Relaxed surfaces of RbAg2F4 (P21/m)

Miller indices refer to the conventional cell with roughly a = 3.7 Å, b = 11.4 Å, c = 5.7 Å, beta = 103.8°. A slab's termination, or an adsorbate's site, needn't be the most stable one. Unless it was free, the lattice is the bulk crystal's, which may come from another functional.

A (101) slab (16 Ag, 32 F and 8 Rb atoms, net moment 7.3 μB), relaxed in r2SCAN:
56
Lattice="7.4504 0 0 0 11.3664 0 0 0 25.6207" pbc="T T F"
Rb 6.384 8.525 7.925
F 1.598 8.525 8.169
F 4.301 6.853 8.477
F 4.301 10.196 8.477
Ag 2.075 6.482 8.645
Ag 2.075 10.568 8.645
F 7.373 5.744 8.729
F 7.373 11.305 8.729
Ag 5.253 0.736 8.967
Ag 5.253 4.947 8.967
F 3.036 1.09 9.117
F 3.036 4.593 9.117
F 5.77 2.842 9.249
Rb 1.03 2.842 9.403
Rb 4.046 8.525 10.752
F 6.728 8.525 10.769
F 1.917 6.876 11.182
F 1.917 10.174 11.182
Ag 7.141 6.442 11.254
Ag 7.141 10.607 11.254
F 5.005 0.001 11.458
F 5.005 5.683 11.458
Ag 2.854 0.742 11.671
Ag 2.854 4.941 11.671
F 0.625 1.169 11.76
F 0.625 4.514 11.76
F 3.271 2.842 12.037
Rb 5.966 2.842 12.146
Rb 1.583 8.525 13.474
F 4.278 8.525 13.584
Ag 4.694 6.425 13.949
F 6.923 6.852 13.861
F 6.923 10.197 13.861
Ag 4.694 10.624 13.949
F 2.544 -0.001 14.163
F 2.544 5.684 14.163
Ag 0.407 0.759 14.366
F 5.632 1.193 14.438
F 5.632 4.491 14.438
Ag 0.407 4.924 14.366
F 0.821 2.842 14.851
Rb 3.502 2.842 14.869
Rb 6.518 8.525 16.218
F 1.779 8.525 16.371
F 4.513 6.773 16.503
F 4.513 10.276 16.503
Ag 2.295 6.419 16.654
Ag 2.295 10.63 16.654
F 0.175 0.061 16.891
F 0.175 5.622 16.891
Ag 5.474 0.798 16.976
Ag 5.474 4.885 16.976
F 3.247 1.17 17.144
F 3.247 4.513 17.144
F 5.95 2.842 17.451
Rb 1.165 2.842 17.695
